Relaxed structures: Li2SnF6

In Li2SnF6, every Sn atom was replaced by Si, Ti, Ge or Pb. Each began in the structure of Li2SnF6, and the atoms and the lattice relaxed within its symmetry.

Li2SnF6 (P-31m), relaxed in optB86b-vdW (VASP):
{"group": "P-31m", "cell": {"a": 4.975, "c": 4.589}, "sites": [["F", "6k", 0, 0.3278, 0.2468], ["Li", "2c", "1/3", "2/3", 0], ["Sn", "1b", 0, 0, 0.5]]}

Li2SnF6 (P-31m), relaxed in vdW-DF2 (VASP):
{"group": "P-31m", "cell": {"a": 5.027, "c": 4.65}, "sites": [["F", "6k", 0, 0.3296, 0.2447], ["Li", "2c", "1/3", "2/3", 0], ["Sn", "1b", 0, 0, 0.5]]}

Li2SnF6 (P-31m), relaxed in r2SCAN+rVV10 (our DFT code):
{"group": "P-31m", "cell": {"a": 4.892, "c": 4.535}, "sites": [["F", "6k", 0, 0.3288, 0.2462], ["Li", "2c", "1/3", "2/3", 0], ["Sn", "1b", 0, 0, 0.5]]}

Li2SiF6 (P-31m), relaxed in optB86b-vdW (VASP):
{"group": "P-31m", "cell": {"a": 4.739, "c": 4.275}, "sites": [["F", "6k", 0, 0.2967, 0.2689], ["Li", "2c", "1/3", "2/3", 0], ["Si", "1b", 0, 0, 0.5]]}

Li2SiF6 (P-31m), relaxed in vdW-DF2 (VASP):
{"group": "P-31m", "cell": {"a": 4.781, "c": 4.321}, "sites": [["F", "6k", 0, 0.2976, 0.268], ["Li", "2c", "1/3", "2/3", 0], ["Si", "1b", 0, 0, 0.5]]}

Li2SiF6 (P-31m), relaxed in r2SCAN+rVV10 (our DFT code):
{"group": "P-31m", "cell": {"a": 4.668, "c": 4.223}, "sites": [["F", "6k", 0, 0.2975, 0.2686], ["Li", "2c", "1/3", "2/3", 0], ["Si", "1b", 0, 0, 0.5]]}

Li2TiF6 (P-31m), relaxed in optB86b-vdW (VASP):
{"group": "P-31m", "cell": {"a": 4.898, "c": 4.459}, "sites": [["F", "6k", 0, 0.3151, 0.2544], ["Li", "2c", "1/3", "2/3", 0], ["Ti", "1b", 0, 0, 0.5]]}

Li2TiF6 (P-31m), relaxed in vdW-DF2 (VASP):
{"group": "P-31m", "cell": {"a": 4.943, "c": 4.512}, "sites": [["F", "6k", 0, 0.3164, 0.2529], ["Li", "2c", "1/3", "2/3", 0], ["Ti", "1b", 0, 0, 0.5]]}

Li2TiF6 (P-31m), relaxed in r2SCAN+rVV10 (our DFT code):
{"group": "P-31m", "cell": {"a": 4.825, "c": 4.412}, "sites": [["F", "6k", 0, 0.3169, 0.2534], ["Li", "2c", "1/3", "2/3", 0], ["Ti", "1b", 0, 0, 0.5]]}

Li2GeF6 (P-31m), relaxed in optB86b-vdW (VASP):
{"group": "P-31m", "cell": {"a": 4.855, "c": 4.398}, "sites": [["F", "6k", 0, 0.3108, 0.259], ["Ge", "1b", 0, 0, 0.5], ["Li", "2c", "1/3", "2/3", 0]]}

Li2GeF6 (P-31m), relaxed in vdW-DF2 (VASP):
{"group": "P-31m", "cell": {"a": 4.9, "c": 4.445}, "sites": [["F", "6k", 0, 0.3117, 0.2579], ["Ge", "1b", 0, 0, 0.5], ["Li", "2c", "1/3", "2/3", 0]]}

Li2GeF6 (P-31m), relaxed in r2SCAN+rVV10 (our DFT code):
{"group": "P-31m", "cell": {"a": 4.764, "c": 4.33}, "sites": [["F", "6k", 0, 0.3099, 0.2598], ["Ge", "1b", 0, 0, 0.5], ["Li", "2c", "1/3", "2/3", 0]]}

Li2PbF6 (P-31m), relaxed in optB86b-vdW (VASP):
{"group": "P-31m", "cell": {"a": 5.062, "c": 4.703}, "sites": [["F", "6k", 0, 0.34, 0.2391], ["Li", "2c", "1/3", "2/3", 0], ["Pb", "1b", 0, 0, 0.5]]}

Li2PbF6 (P-31m), relaxed in vdW-DF2 (VASP):
{"group": "P-31m", "cell": {"a": 5.117, "c": 4.771}, "sites": [["F", "6k", 0, 0.3419, 0.2367], ["Li", "2c", "1/3", "2/3", 0], ["Pb", "1b", 0, 0, 0.5]]}

Li2PbF6 (P-31m), relaxed in r2SCAN+rVV10 (our DFT code):
{"group": "P-31m", "cell": {"a": 4.967, "c": 4.646}, "sites": [["F", "6k", 0, 0.34, 0.2389], ["Li", "2c", "1/3", "2/3", 0], ["Pb", "1b", 0, 0, 0.5]]}

Li2GeF6 (P-31m), held on the lattice of Li2SnF6, relaxed in r2SCAN (our DFT code):
{"group": "P-31m", "cell": {"a": 4.924, "c": 4.554}, "sites": [["F", "6k", 0, 0.2999, 0.266], ["Ge", "1b", 0, 0, 0.5], ["Li", "2c", "1/3", "2/3", 0]]}

Li2GeF6 (P-31m), held on the lattice of Li2SnF6, relaxed in PBEsol (our DFT code):
{"group": "P-31m", "cell": {"a": 4.963, "c": 4.565}, "sites": [["F", "6k", 0, 0.2996, 0.2655], ["Ge", "1b", 0, 0, 0.5], ["Li", "2c", "1/3", "2/3", 0]]}

Li2GeF6 (P-31m), held on the lattice of Li2SnF6, relaxed in optB86b-vdW (VASP):
{"group": "P-31m", "cell": {"a": 4.975, "c": 4.589}, "sites": [["F", "6k", 0, 0.3032, 0.2637], ["Ge", "1b", 0, 0, 0.5], ["Li", "2c", "1/3", "2/3", 0]]}

Li2GeF6 (P-31m), held on the lattice of Li2SnF6, relaxed in vdW-DF2 (VASP):
{"group": "P-31m", "cell": {"a": 5.027, "c": 4.65}, "sites": [["F", "6k", 0, 0.3041, 0.2626], ["Ge", "1b", 0, 0, 0.5], ["Li", "2c", "1/3", "2/3", 0]]}

Li2GeF6 (P-31m), held on the lattice of Li2SnF6, relaxed in r2SCAN+rVV10 (our DFT code):
{"group": "P-31m", "cell": {"a": 4.892, "c": 4.535}, "sites": [["F", "6k", 0, 0.3017, 0.2653], ["Ge", "1b", 0, 0, 0.5], ["Li", "2c", "1/3", "2/3", 0]]}
